Relaxed point defects in AgGePS (Pca21)

Each is one defect in a periodic cell, named by the atoms that it adds and removes. Nearby atoms may have rearranged, and its site needn't be the most stable one. Unless it was free, the lattice is the bulk crystal's, which may come from another functional.

One interstitial P atom (Ag16Ge16P17S16, charge +2, atomic moments summing to 0.6 μB), loosely relaxed in r2SCAN:
65
Lattice="-6.7254 -8.0637 6.3559 6.7254 -8.0637 6.3559 -6.7254 8.0637 6.3559" pbc="T T T"
S 0.178 -2.876 2.437
Ge -0.592 -0.898 2.969
P -0.559 -0.93 5.349
P -3.914 0.93 5.389
S -0.036 -5.107 5.654
S -3.534 -3.05 5.743
Ag -2.415 -5.485 5.963
Ge -6.158 -7.123 6.124
Ge 0.636 -7.134 6.187
Ag 0.843 -2.698 6.244
Ge -2.738 -0.902 6.244
Ge -6.127 0.971 6.214
Ag -2.563 2.754 6.339
Ag -5.891 5.281 6.342
Ag 4.142 -5.26 6.361
Ag -6.664 -2.994 6.416
P -4.345 -4.134 7.384
P -2.829 -9.06 8.539
P 3.926 -9.008 8.547
P -6.177 -7.035 8.501
P 0.548 -7.14 8.561
P -2.796 -0.881 8.6
P -6.209 0.95 8.587
S -2.841 -5.229 8.716
S 0.181 -2.875 8.695
S 3.526 -5.158 8.809
S -3.362 2.96 8.754
S 0.155 -11.006 8.89
S -6.621 -2.887 8.924
Ag 2.608 -10.947 9.138
Ge -3.959 -7.16 9.277
Ge -0.622 -9.009 9.358
Ge 2.754 -7.141 9.354
Ge -7.411 -0.878 9.388
Ge -0.571 -0.924 9.353
Ge -4.013 0.968 9.387
Ag -7.528 -5.273 9.515
Ag -4.089 -2.762 9.487
Ag -4.165 -10.829 9.563
Ag -0.338 -5.163 9.647
Ag -7.411 2.85 9.573
S -0.271 -13.303 11.711
P -0.564 -8.955 11.737
P -3.929 -7.091 11.665
P -0.522 -0.992 11.73
P -10.678 0.84 11.684
P -7.278 -0.937 11.753
P -3.882 0.948 11.755
S -10.243 -3 11.944
S -3.625 -2.906 11.946
S -3.482 -10.968 11.987
S -6.904 -5.11 11.964
S -0.219 -5.105 12.106
Ge -2.773 -8.954 12.513
Ge -6.137 -7.095 12.483
Ge -9.494 -1.02 12.511
Ge -2.746 -0.959 12.504
Ag -2.68 -5.247 12.639
Ag -6.01 -2.776 12.788
P -2.878 -8.991 14.892
P -6.199 -7.091 14.86
S -3.089 -5.153 15.158
Ag -7.669 -5.282 15.562
Ge -3.997 -7.091 15.663
Ag -4.145 -10.867 15.852

One interstitial P atom (Ag16Ge16P17S16, charge -2, atomic moments summing to 0.6 μB), loosely relaxed in r2SCAN:
65
Lattice="-6.7254 -8.0637 6.3559 6.7254 -8.0637 6.3559 -6.7254 8.0637 6.3559" pbc="T T T"
S 0.138 -2.915 2.477
Ge -0.706 -0.934 2.924
P -0.665 -0.854 5.324
P -4.012 1.131 5.323
S 0.423 -5.065 5.365
S -3.723 -2.568 5.419
Ag -1.807 -4.102 5.614
P -2.327 -7.041 5.667
Ge -5.858 -6.925 6.019
Ge 0.207 -7.217 6.112
Ge -2.843 -0.698 6.138
Ag -6.096 -2.878 6.232
Ge -6.186 0.959 6.22
Ag 3.955 -5.434 6.279
Ag -2.723 2.971 6.304
Ag -6.217 5.356 6.341
Ag 0.598 -2.641 6.363
P -3.635 -5.62 6.594
P 3.832 -9.002 8.432
P -6.257 -7.166 8.478
P 0.421 -7.136 8.502
P -2.891 -0.938 8.503
P -6.252 0.838 8.597
P -2.848 -9.235 8.691
S -3.195 -5.414 8.699
S -6.527 -3.036 8.717
S 3.526 -5.156 8.773
S 0.125 -2.938 8.816
S -3.27 2.876 8.804
S 0.036 -11.024 8.862
Ag 2.507 -10.89 9.207
Ge 2.663 -7.114 9.268
Ge -0.674 -0.925 9.316
Ge -0.666 -9.013 9.43
Ge -4.127 -7.388 9.39
Ag -4.111 -2.872 9.414
Ge -7.356 -1.108 9.421
Ge -4.051 0.903 9.401
Ag -7.482 -5.309 9.486
Ag -7.613 2.728 9.473
Ag -0.678 -5.244 9.578
Ag -4.198 -11.016 9.728
P -4.018 -7.17 11.745
P -0.57 -0.791 11.663
P -4.111 0.809 11.741
P -0.614 -8.978 11.794
S -3.401 -3.025 11.838
P -7.017 -1.395 11.774
S -0.389 -13.169 11.952
S -7.007 -5.118 11.986
S -10.475 -2.847 12.02
S -0.335 -5.141 12.078
S -3.63 -10.963 12.199
Ge -2.762 -0.959 12.394
Ge -6.241 -7.102 12.549
Ge -2.813 -8.982 12.681
Ge -9.214 -1.173 12.685
Ag -2.755 -5.37 12.783
Ag -5.642 -3.13 12.915
P -6.178 -7.192 14.86
P -2.854 -8.93 15.062
S -3.3 -5.193 15.248
Ag -4.13 -10.868 15.84
Ag -7.563 -5.44 15.84
Ge -4.074 -7.132 16.198

One interstitial Ag atom (Ag17Ge16P16S16, charge +1), loosely relaxed in r2SCAN:
65
Lattice="-6.7254 -8.0637 6.3559 6.7254 -8.0637 6.3559 -6.7254 8.0637 6.3559" pbc="T T T"
S 0.181 -2.945 2.452
Ge -0.641 -0.989 2.994
P -0.58 -0.939 5.37
P -3.932 0.958 5.355
S -0.184 -5.131 5.618
S -3.56 -2.928 5.626
Ge -6.128 -7.264 6.136
Ge -6.149 1.034 6.147
Ge 0.611 -7.106 6.152
Ag 0.786 -2.778 6.213
Ge -2.784 -0.93 6.164
Ag -2.562 -5.34 6.3
Ag 4.145 -5.306 6.323
Ag -5.951 -2.445 6.267
Ag -2.645 2.782 6.343
Ag -5.954 5.258 6.343
Ag -5.115 -4.726 7.517
P -2.814 -9.085 8.526
P 3.887 -9.025 8.537
P -6.165 -7.202 8.531
P 0.549 -7.124 8.523
P -2.838 -0.942 8.539
P -6.181 1.001 8.532
S 0.224 -2.902 8.702
S 0.213 -10.984 8.829
S 3.588 -5.156 8.795
S -6.618 -2.862 8.777
S -3.137 2.924 8.82
S -3.104 -5.23 8.887
Ge -0.61 -9.011 9.311
Ge 2.76 -7.119 9.326
Ge -0.617 -0.97 9.307
Ge -7.361 -0.86 9.335
Ge -3.969 0.962 9.334
Ge -3.961 -7.232 9.365
Ag -4.132 -10.904 9.513
Ag 2.636 -10.878 9.501
Ag -7.431 -5.334 9.491
Ag -0.541 -5.189 9.511
Ag -4.177 -2.724 9.54
Ag -7.502 2.809 9.508
P -0.629 -8.858 11.676
P -3.952 -7.154 11.736
P -0.587 -1.038 11.686
P -7.267 -0.931 11.711
P -10.644 0.889 11.704
P -3.901 0.933 11.716
S -0.127 -13.274 12.04
S -3.507 -11.018 11.976
S -6.955 -5.128 11.963
S -0.256 -5.067 12
S -10.284 -2.952 11.961
S -3.621 -2.951 11.982
Ge -2.799 -9.023 12.536
Ge -6.171 -7.101 12.515
Ge -9.481 -0.985 12.498
Ge -2.792 -0.986 12.507
Ag -2.681 -5.293 12.668
Ag -6.042 -2.795 12.701
P -2.842 -9.007 14.908
P -6.216 -7.115 14.903
S -3.188 -5.154 15.152
Ge -3.997 -7.124 15.676
Ag -4.097 -10.893 15.85
Ag -7.445 -5.228 15.879

One interstitial Ge atom (Ag16Ge17P16S16, charge +2), relaxed in r2SCAN:
65
Lattice="-6.7254 -8.0637 6.3559 6.7254 -8.0637 6.3559 -6.7254 8.0637 6.3559" pbc="T T T"
S 0.212 -2.914 2.47
Ge -0.604 -0.951 2.988
P -0.605 -0.971 5.363
P -3.941 0.932 5.358
S -0.257 -5.15 5.644
S -3.684 -2.972 5.642
Ge -6.174 -7.247 6.099
Ge 0.598 -7.113 6.151
Ag 0.765 -2.81 6.204
Ag -6.112 -2.502 6.245
Ge -2.817 -0.958 6.177
Ge -6.153 1.054 6.159
Ag -2.649 -5.347 6.288
Ag 4.128 -5.292 6.327
Ag -2.638 2.756 6.322
Ag -5.951 5.299 6.361
Ge -5.058 -4.615 7.504
P -2.807 -9.062 8.519
P 3.928 -9.014 8.539
P -6.128 -7.121 8.487
P 0.572 -7.127 8.523
P -2.836 -0.964 8.548
P -6.174 0.998 8.542
S 0.243 -2.899 8.7
S 3.594 -5.165 8.801
S -6.53 -2.895 8.788
S -3.184 2.917 8.788
S 0.225 -10.982 8.88
S -2.935 -5.22 8.907
Ge -0.603 -8.999 9.308
Ge 2.777 -7.133 9.33
Ge -0.604 -0.972 9.301
Ge -7.353 -0.851 9.327
Ge -3.967 0.949 9.342
Ag 2.676 -10.888 9.444
Ge -3.923 -7.192 9.363
Ag -4.095 -10.883 9.519
Ag -7.438 -5.312 9.486
Ag -7.455 2.828 9.519
Ag -0.411 -5.192 9.583
Ag -4.037 -2.835 9.593
P -0.658 -8.808 11.67
P -3.98 -7.141 11.737
P -0.605 -1.041 11.682
P -7.275 -0.942 11.701
P -10.682 0.873 11.692
P -3.912 0.946 11.721
S -0.176 -13.272 11.933
S -3.521 -11.016 11.98
S -6.96 -5.138 11.954
S -10.29 -2.958 11.977
S -3.664 -2.95 12.05
S -0.254 -5.037 12.055
Ge -2.823 -9.014 12.525
Ge -6.199 -7.121 12.507
Ge -9.49 -0.99 12.494
Ge -2.809 -0.981 12.509
Ag -2.686 -5.304 12.672
Ag -6.099 -2.8 12.753
P -2.835 -9.03 14.9
P -6.205 -7.121 14.887
S -3.147 -5.16 15.162
Ge -3.981 -7.122 15.661
Ag -7.496 -5.245 15.775
Ag -4.092 -10.897 15.87

One interstitial Ge atom (Ag16Ge17P16S16, charge +1, atomic moments summing to 0.6 μB), loosely relaxed in r2SCAN:
65
Lattice="-6.7254 -8.0637 6.3559 6.7254 -8.0637 6.3559 -6.7254 8.0637 6.3559" pbc="T T T"
S 0.186 -2.931 2.486
Ge -0.59 -0.94 2.985
P -3.953 1.001 5.34
P -0.629 -0.942 5.359
S -0.203 -5.138 5.634
S -3.673 -3.042 5.757
Ge -6.185 -7.229 6.118
Ge 0.584 -7.128 6.152
Ag 0.755 -2.756 6.218
Ag -6.17 -2.554 6.18
Ge -2.857 -0.933 6.169
Ge -6.153 1.068 6.153
Ag -2.559 -5.477 6.269
Ag 4.05 -5.294 6.303
Ag -2.638 2.78 6.352
Ag -5.968 5.286 6.374
Ge -4.953 -4.635 7.393
P -2.811 -9.066 8.521
P -6.129 -7.098 8.499
P 0.577 -7.12 8.519
P -6.174 0.983 8.533
P 3.925 -9.008 8.564
P -2.827 -0.94 8.553
S -6.433 -2.966 8.742
S 0.248 -2.876 8.709
S 3.604 -5.143 8.784
S -3.178 2.92 8.818
S 0.27 -10.959 8.884
S -2.899 -5.241 8.912
Ge -0.604 -8.99 9.302
Ge 2.779 -7.105 9.327
Ge -0.612 -0.952 9.317
Ge -7.321 -0.925 9.294
Ge -3.976 0.948 9.344
Ge -3.918 -7.185 9.362
Ag -4.118 -10.878 9.493
Ag -7.444 -5.297 9.507
Ag -7.46 2.795 9.516
Ag 2.714 -10.88 9.562
Ag -0.386 -5.176 9.569
Ag -3.972 -2.854 9.569
P -0.662 -8.802 11.664
P -3.982 -7.126 11.729
P -0.604 -1.03 11.703
P -7.301 -0.937 11.694
P -10.696 0.84 11.684
P -3.933 0.918 11.722
S -0.251 -13.282 11.938
S -3.544 -10.998 11.96
S -6.963 -5.128 11.97
S -10.312 -2.993 11.976
S -0.289 -5.037 12.051
S -3.669 -2.95 12.051
Ge -2.835 -9 12.519
Ge -6.208 -7.12 12.505
Ge -9.507 -1.019 12.487
Ge -2.811 -0.988 12.53
Ag -2.711 -5.292 12.702
Ag -6.101 -2.776 12.743
P -2.826 -9.011 14.883
P -6.225 -7.106 14.881
S -3.162 -5.16 15.187
Ge -4.002 -7.133 15.658
Ag -7.472 -5.203 15.768
Ag -4.075 -10.877 15.858

S in place of one Ag atom (Ag15Ge16P16S17, charge +1), loosely relaxed in r2SCAN:
64
Lattice="-6.7254 -8.0637 6.3559 6.7254 -8.0637 6.3559 -6.7254 8.0637 6.3559" pbc="T T T"
S 0.224 -2.931 2.379
Ge -0.631 -0.992 2.953
P -0.561 -1.013 5.339
P -3.884 0.943 5.362
S -3.654 -2.913 5.522
S -0.226 -5.029 5.565
Ge -2.772 -0.984 6.125
Ge -6.101 0.923 6.143
Ge -6.12 -7.07 6.151
Ge 0.646 -6.927 6.18
Ag -5.952 5.267 6.242
Ag 4.13 -5.314 6.305
Ag -2.663 -5.199 6.284
Ag 0.751 -2.793 6.34
Ag -2.469 2.723 6.264
Ag -6.015 -2.799 6.428
P 3.86 -9.048 8.518
P -6.238 -7.116 8.546
P -2.811 -0.988 8.515
P -6.163 0.913 8.541
P -2.876 -9 8.614
P 0.57 -6.958 8.556
S -3.19 -5.173 8.778
S 3.636 -5.157 8.79
S 0.232 -2.967 8.828
S -3.151 2.915 8.75
S -6.533 -2.985 8.895
Ge -0.643 -8.809 9.287
Ge 2.792 -7.108 9.334
Ge -7.299 -0.995 9.315
Ge -0.6 -1.006 9.349
Ge -3.936 0.93 9.301
Ag 2.462 -10.922 9.372
Ge -4.037 -7.108 9.366
Ag -7.458 2.791 9.428
Ag -4.117 -2.831 9.491
Ag -4.117 -10.905 9.562
Ag -0.803 -5.205 9.58
Ag -7.474 -5.325 9.719
P -0.511 -9.047 11.659
P -3.921 -7.171 11.74
P -0.519 -0.905 11.73
P -10.612 0.932 11.741
P -3.892 0.925 11.688
S -3.259 -2.972 11.838
P -7.348 -0.726 11.798
S -0.179 -13.152 11.927
S -3.546 -11.03 12.019
S -0.231 -5.179 12.044
S -10.225 -2.986 11.999
S -6.762 -5.159 12.109
Ge -2.735 -9.051 12.488
Ge -6.135 -7.199 12.514
Ge -2.731 -0.973 12.497
Ge -9.597 -0.996 12.608
Ag -2.68 -5.333 12.745
S -6.014 -2.111 12.746
S -6.702 -2.731 14.645
P -2.79 -9.042 14.898
P -6.16 -7.22 14.891
S -3.202 -5.167 15.207
Ge -3.961 -7.168 15.705
Ag -4.064 -10.902 15.865
Ag -7.548 -5.502 15.898

S in place of one Ge atom (Ag16Ge15P16S17, charge +2), loosely relaxed in r2SCAN:
64
Lattice="-6.7254 -8.0637 6.3559 6.7254 -8.0637 6.3559 -6.7254 8.0637 6.3559" pbc="T T T"
S 0.169 -2.914 2.422
Ge -0.637 -0.935 2.902
P -0.52 -0.975 5.311
P -3.909 0.978 5.347
S -0.217 -5.117 5.581
S -3.458 -2.892 5.623
Ge 0.603 -7.079 6.144
Ge -6.112 -7.138 6.154
Ge -2.75 -0.889 6.185
Ge -6.129 0.964 6.166
Ag -2.544 2.83 6.234
Ag 4.157 -5.272 6.31
Ag -5.925 -2.801 6.271
Ag 0.745 -2.799 6.286
Ag -5.958 5.19 6.291
Ag -2.6 -5.266 6.39
P -2.835 -9.043 8.542
P 3.855 -9.029 8.536
P -6.226 -7.078 8.526
P 0.533 -7.085 8.531
P -6.178 0.942 8.543
P -2.806 -0.924 8.559
S -3.158 2.927 8.734
S 0.165 -10.966 8.775
S 3.613 -5.157 8.785
S -3.199 -5.141 8.837
S -6.56 -2.933 8.759
S 0.195 -2.914 8.776
Ge -0.622 -8.98 9.329
Ge -4.003 -7.131 9.255
Ge 2.749 -7.108 9.319
Ge -7.338 -0.947 9.331
Ge -3.96 0.97 9.334
Ge -0.598 -0.964 9.385
Ag -4.142 -10.893 9.491
Ag -0.749 -5.239 9.481
Ag -4.149 -2.755 9.452
Ag -7.492 2.79 9.454
Ag 2.549 -10.855 9.557
Ag -7.459 -5.198 9.608
P -0.549 -8.996 11.717
P -3.945 -7.128 11.682
P -7.261 -0.928 11.71
P -3.901 0.964 11.716
P -0.542 -0.974 11.773
P -10.608 0.931 11.773
S -0.155 -13.209 11.918
S -10.262 -2.949 11.939
S -3.536 -2.931 11.916
S -3.549 -11.005 11.964
S -6.737 -5.313 12.043
S -0.301 -5.161 11.991
S -6.045 -7.176 12.401
Ge -2.763 -9.048 12.542
Ge -9.469 -0.981 12.519
Ge -2.778 -0.947 12.518
Ag -2.707 -5.307 12.723
Ag -5.856 -2.648 12.745
P -2.844 -9.009 14.919
P -6.22 -7.079 15.049
S -3.208 -5.127 15.189
Ge -3.97 -7.11 15.746
Ag -4.11 -10.912 15.807
Ag -7.491 -5.225 15.878

S in place of one Ge atom (Ag16Ge15P16S17, charge +1, atomic moments summing to 0.6 μB), loosely relaxed in r2SCAN:
64
Lattice="-6.7254 -8.0637 6.3559 6.7254 -8.0637 6.3559 -6.7254 8.0637 6.3559" pbc="T T T"
S 0.203 -2.953 2.458
Ge -0.613 -0.971 2.889
P -0.496 -0.921 5.274
P -3.912 0.982 5.35
S -0.193 -5.112 5.61
S -3.432 -2.873 5.618
Ge -6.115 -7.144 6.162
Ge 0.605 -7.085 6.152
Ge -2.722 -0.871 6.187
Ge -6.136 0.968 6.167
Ag -2.48 2.811 6.22
Ag -2.597 -5.281 6.346
Ag 4.141 -5.276 6.282
Ag -5.88 -2.751 6.281
Ag 0.722 -2.752 6.324
Ag -5.967 5.188 6.314
P -2.811 -9.037 8.53
P 3.871 -9.03 8.531
P -6.195 -7.119 8.522
P 0.544 -7.107 8.539
P -6.187 0.947 8.547
P -2.797 -0.929 8.563
S -3.193 2.918 8.704
S 0.186 -10.988 8.808
S -3.17 -5.118 8.811
S 3.558 -5.146 8.767
S -6.556 -2.909 8.756
S 0.194 -2.886 8.797
Ge -3.963 -7.115 9.229
Ge -0.606 -8.999 9.331
Ge 2.759 -7.113 9.321
Ge -7.357 -0.939 9.323
Ge -3.967 0.954 9.325
Ge -0.598 -0.931 9.428
Ag -4.092 -10.883 9.489
Ag 2.606 -10.884 9.527
Ag -7.489 -5.227 9.453
Ag -0.728 -5.243 9.477
Ag -4.142 -2.765 9.455
Ag -7.5 2.78 9.494
P -3.942 -7.144 11.618
P -0.557 -8.994 11.719
P -7.264 -0.927 11.705
P -3.906 0.95 11.71
P -0.558 -0.989 11.797
P -10.611 0.916 11.778
S -6.748 -5.305 11.911
S -3.572 -2.939 11.934
S -0.137 -13.19 12.027
S -3.571 -11.006 11.977
S -0.301 -5.158 11.988
S -10.26 -2.967 11.97
S -6.04 -7.181 12.295
Ge -2.779 -9.045 12.537
Ge -9.465 -0.988 12.517
Ge -2.788 -0.963 12.517
Ag -2.726 -5.317 12.689
Ag -5.925 -2.696 12.745
P -2.865 -8.999 14.916
P -6.262 -7.031 15.18
S -3.198 -5.154 15.176
Ge -4.016 -7.112 15.766
Ag -4.11 -10.884 15.855
Ag -7.604 -5.16 16.001

P in place of one Ag atom (Ag15Ge16P17S16, charge +2), loosely relaxed in r2SCAN:
64
Lattice="-6.7254 -8.0637 6.3559 6.7254 -8.0637 6.3559 -6.7254 8.0637 6.3559" pbc="T T T"
S 0.25 -2.926 2.381
Ge -0.587 -0.989 2.972
P -0.569 -1.099 5.356
P -3.867 0.947 5.386
S -0.345 -5.042 5.593
S -3.659 -2.939 5.562
Ge -2.784 -1.009 6.145
Ge -6.092 0.919 6.13
Ge -6.158 -7.19 6.16
Ge 0.673 -6.868 6.187
Ag -2.451 2.761 6.22
Ag -5.912 5.261 6.249
Ag 0.76 -2.879 6.335
Ag -2.771 -5.24 6.39
Ag 4.242 -5.185 6.394
Ag -6.056 -2.853 6.355
P -2.811 -0.969 8.544
P -6.144 0.939 8.523
P -2.821 -8.979 8.57
P 3.89 -8.99 8.556
P -6.213 -7.122 8.551
P 0.605 -6.927 8.557
S -3.134 2.955 8.699
S 3.668 -5.133 8.844
S -6.574 -2.978 8.827
S 0.251 -2.964 8.837
S -3.189 -5.119 8.887
Ge -0.594 -8.801 9.234
Ge -7.273 -0.965 9.299
Ge -3.918 0.986 9.288
Ag 2.616 -10.899 9.427
Ge -4.002 -7.104 9.365
Ge 2.807 -7.075 9.375
Ge -0.603 -1.015 9.354
Ag -7.433 2.807 9.435
Ag -4.071 -10.869 9.523
Ag -4.157 -2.781 9.473
Ag -0.777 -5.193 9.558
Ag -7.422 -5.309 9.719
P -0.486 -9.054 11.615
P -3.917 -7.229 11.734
P -0.668 -1.032 11.739
P -10.64 0.906 11.734
P -3.872 1.164 11.684
P -7.226 -0.697 11.759
S -0.133 -13.256 11.881
S -3.545 -11.04 11.988
S -0.213 -5.162 12.024
S -10.186 -2.944 11.984
S -6.715 -5.267 12.117
S -4.162 -2.625 12.069
Ge -2.704 -9.078 12.472
Ge -6.108 -7.332 12.542
P -6.266 -2.629 12.487
Ge -9.495 -0.959 12.566
Ge -2.879 -0.746 12.557
Ag -2.531 -5.559 12.8
S -6.519 -2.703 14.646
P -2.768 -9.032 14.887
P -6.148 -7.233 14.907
S -3.181 -5.157 15.171
Ge -3.94 -7.16 15.696
Ag -7.546 -5.487 15.838
Ag -4.045 -10.881 15.855

Ag in place of one S atom (Ag17Ge16P16S15, charge +1), relaxed in r2SCAN:
64
Lattice="-6.7254 -8.0637 6.3559 6.7254 -8.0637 6.3559 -6.7254 8.0637 6.3559" pbc="T T T"
S 0.126 -2.957 2.454
Ge -0.657 -0.989 3.024
P -0.548 -0.899 5.408
P -3.939 0.96 5.357
Ag -5.777 -2.68 5.49
S -0.187 -5.127 5.603
S -3.362 -2.946 5.563
Ge 0.563 -7.127 6.124
Ge -6.126 -7.082 6.235
Ag 4 -5.225 6.23
Ge -2.76 -0.912 6.159
Ge -6.145 1.009 6.175
Ag -2.562 -5.345 6.329
Ag -2.666 2.809 6.324
Ag -6.042 5.316 6.338
Ag 0.707 -2.775 6.369
Ag -6.515 -3.411 8.111
P -2.866 -8.998 8.519
P 3.86 -8.989 8.549
P 0.495 -7.075 8.511
P -2.873 -0.918 8.539
P -6.229 0.916 8.549
P -6.221 -7.163 8.611
S -3.32 -5.139 8.748
S 3.536 -5.114 8.772
S 0.169 -2.897 8.84
S -3.111 2.928 8.829
S 0.124 -10.966 8.87
Ge -7.177 -1.189 9.215
Ge -0.668 -8.952 9.324
Ge 2.71 -7.087 9.327
Ge -4.015 0.988 9.318
Ag -4.158 -10.881 9.414
Ag 2.589 -10.898 9.424
Ge -4.014 -7.141 9.389
Ag -0.858 -5.22 9.423
Ge -0.642 -0.926 9.355
Ag -3.981 -2.843 9.529
Ag -7.504 2.756 9.496
Ag -7.654 -5.501 9.698
P -0.611 -8.913 11.703
P -7.29 -0.963 11.657
P -0.583 -0.872 11.743
P -10.656 0.941 11.726
P -3.951 0.943 11.705
P -3.912 -7.097 11.767
S -3.622 -10.963 11.923
S -0.2 -5.097 11.914
S -6.935 -5.067 12.035
S -10.349 -2.927 11.988
S -3.612 -2.911 12.007
S -0.196 -13.069 12.3
Ge -6.137 -7.057 12.549
Ge -9.503 -0.964 12.482
Ge -2.799 -0.928 12.523
Ge -2.809 -9.027 12.552
Ag -2.589 -5.244 12.675
Ag -6.019 -2.724 12.761
P -2.755 -9.033 14.914
P -6.196 -7.102 14.95
S -3.204 -5.159 15.143
Ge -3.952 -7.149 15.699
Ag -4.111 -10.828 15.852
Ag -7.456 -5.277 16.064

Ag in place of one S atom (Ag17Ge16P16S15, charge -1), loosely relaxed in r2SCAN:
64
Lattice="-6.7254 -8.0637 6.3559 6.7254 -8.0637 6.3559 -6.7254 8.0637 6.3559" pbc="T T T"
S 0.093 -2.934 2.481
Ge -0.648 -0.945 3.043
P -0.525 -0.874 5.434
P -3.916 0.967 5.374
S -0.293 -5.139 5.616
S -3.293 -2.925 5.586
Ag -5.72 -2.766 5.65
Ge 0.552 -7.107 6.138
Ag 3.872 -5.197 6.237
Ge -2.728 -0.887 6.214
Ge -6.131 1.019 6.185
Ag -2.579 2.833 6.241
Ge -6.083 -7.114 6.253
Ag 0.695 -2.824 6.313
Ag -6.045 5.29 6.35
Ag -2.649 -5.322 6.584
Ag -7.608 -3.61 7.591
P 3.871 -8.981 8.547
P 0.521 -7.047 8.526
P -6.227 0.949 8.547
P -2.838 -8.889 8.551
P -6.207 -7.124 8.642
P -2.898 -0.955 8.579
S 0.138 -10.928 8.835
S 3.561 -5.127 8.819
S 0.206 -2.851 8.824
S -3.136 2.958 8.761
S -3.35 -5.006 9
Ag -4.169 -10.802 9.279
Ge -0.636 -8.92 9.322
Ge 2.722 -7.11 9.346
Ge -6.802 -1.281 9.277
Ge -4.006 1.013 9.284
Ag -0.833 -5.171 9.386
Ag -4.648 -2.724 9.355
Ge -0.638 -0.882 9.364
Ag 2.565 -10.811 9.495
Ge -4.001 -7.071 9.494
Ag -7.601 2.747 9.469
Ag -7.618 -5.472 9.794
P -0.504 -8.952 11.67
P -7.298 -0.909 11.705
P -3.969 0.947 11.682
S -3.649 -10.987 11.782
S -3.571 -2.867 11.845
P -0.575 -0.886 11.756
P -10.667 1.014 11.75
P -3.824 -7.172 11.885
S -0.22 -5.102 11.918
S -0.211 -13.184 12.044
S -6.811 -5.082 12.095
S -10.315 -2.855 12.072
Ge -2.797 -0.923 12.503
Ge -9.493 -0.846 12.516
Ge -2.666 -9.173 12.583
Ge -6.06 -7.098 12.649
Ag -5.92 -2.663 12.745
Ag -2.632 -5.168 12.754
P -2.231 -9.792 14.78
P -6.105 -7.13 15.014
S -3.298 -5.028 15.19
Ge -3.69 -7.228 15.661
Ag -7.458 -5.268 15.828
Ag -4.151 -10.801 15.956

Ag in place of one S atom (Ag17Ge16P16S15, charge -3), relaxed in r2SCAN:
64
Lattice="-6.7254 -8.0637 6.3559 6.7254 -8.0637 6.3559 -6.7254 8.0637 6.3559" pbc="T T T"
Ge -0.637 -1.144 2.969
P -0.665 -1.299 5.279
P -3.842 0.989 5.313
S -0.208 -5.062 5.66
S -3.986 -2.888 5.756
Ge 0.553 -7.105 6.136
Ag -2.675 -5.115 6.084
Ge -2.824 -1.034 6.07
Ge -6.081 1.026 6.123
Ge -6.131 -7.137 6.164
Ag 4.069 -5.237 6.195
Ag -2.447 2.839 6.186
Ag -6.075 5.247 6.155
Ag 0.855 -2.824 6.433
Ag -5.825 -3.509 7.536
Ge -7.074 -1.155 8.246
P 3.878 -9.025 8.517
P -6.191 -7.3 8.532
P 0.567 -7.125 8.521
P -2.752 -0.938 8.479
P -6.078 0.98 8.473
P -2.754 -8.98 8.554
S -3.232 -5.201 8.685
S 3.603 -5.122 8.72
S -2.929 2.878 8.748
S -6.461 5.024 8.663
S 0.167 -10.886 8.868
S 0.268 -2.895 8.875
Ge 2.769 -7.085 9.295
Ag -7.418 -5.38 9.316
Ge -0.539 -0.887 9.309
Ge -3.888 0.969 9.276
Ag -4.024 -10.923 9.35
Ge -3.994 -7.185 9.355
Ag -0.777 -5.254 9.379
Ag -3.817 -2.888 9.534
Ag -7.37 2.768 9.526
Ag 2.605 -10.876 9.553
Ge -0.62 -8.896 9.578
Ag -6.689 -2.752 10.101
P -7.448 -0.655 11.453
P -4.125 -7.161 11.691
S -6.832 -4.662 11.685
P -0.616 -0.903 11.686
P -3.94 0.967 11.652
P -10.657 0.941 11.75
S -3.555 -10.958 11.877
S -0.349 -5.153 11.905
S -10.329 -2.905 12.002
S -3.731 -2.874 12.042
S -0.152 -13.149 12.129
P -0.478 -9.084 12.104
Ge -6.508 -7.032 12.369
Ge -2.835 -8.945 12.488
Ge -9.462 -0.926 12.548
Ge -2.828 -0.92 12.491
Ag -2.818 -5.317 12.656
Ag -6.218 -2.341 12.824
P -2.715 -8.998 14.841
P -6.058 -7.157 14.854
S -3.108 -5.162 15.19
Ge -3.908 -7.166 15.732
Ag -3.979 -10.802 15.864
Ag -7.186 -5.25 15.914

Ag in place of one P atom (Ag17Ge16P15S16, charge +2), relaxed in r2SCAN:
64
Lattice="-6.7254 -8.0637 6.3559 6.7254 -8.0637 6.3559 -6.7254 8.0637 6.3559" pbc="T T T"
S 0.158 -2.899 2.425
Ge -0.716 -0.986 3.037
P -0.576 -1.032 5.393
P -3.897 0.967 5.357
S -0.226 -5.129 5.596
S -3.594 -2.924 5.676
Ge -6.135 -7.076 6.079
Ge 0.593 -7.093 6.14
Ag 4.166 -5.216 6.108
Ge -6.115 0.942 6.145
Ge -2.785 -0.943 6.187
Ag -2.634 -5.283 6.339
Ag -6.072 -2.906 6.3
Ag -2.529 2.802 6.312
Ag -5.964 5.258 6.309
Ag 0.728 -2.85 6.378
P 3.824 -9.079 8.542
P -2.841 -8.999 8.539
P 0.517 -7.111 8.531
P -6.166 0.93 8.528
S 3.572 -5.263 8.61
P -2.822 -0.962 8.563
S 0.258 -10.933 8.697
Ag -6.343 -6.841 8.652
S -3.035 -5.123 8.823
S -6.502 -2.947 8.802
S 0.279 -2.895 8.846
S -3.213 2.924 8.771
Ge -0.616 -9.004 9.331
Ge 2.726 -7.185 9.337
Ge -7.319 -0.947 9.331
Ge -3.964 0.932 9.339
Ge -3.873 -7.066 9.393
Ge -0.605 -0.941 9.367
Ag -4.148 -10.845 9.463
Ag -0.617 -5.188 9.523
Ag -4.079 -2.86 9.491
Ag -7.428 2.793 9.463
Ag 2.576 -10.909 9.598
Ag -7.904 -4.803 9.872
S -0.174 -13.213 11.725
P -0.518 -9.035 11.709
P -7.285 -0.925 11.709
P -0.553 -0.946 11.739
P -10.617 0.934 11.715
P -3.917 0.941 11.712
P -3.829 -7.129 11.759
S -3.597 -10.981 11.949
S -6.802 -5.193 11.987
S -0.226 -5.15 12.001
S -3.5 -2.956 11.962
S -10.276 -2.948 11.982
Ge -2.725 -9.046 12.514
Ge -6.066 -7.22 12.513
Ge -9.493 -0.96 12.513
Ge -2.778 -0.954 12.51
Ag -5.904 -2.733 12.559
Ag -2.61 -5.267 12.774
P -2.801 -9.041 14.899
P -6.152 -7.135 14.892
S -3.152 -5.126 15.21
Ag -7.469 -5.163 15.543
Ge -3.936 -7.127 15.703
Ag -3.98 -10.98 15.825
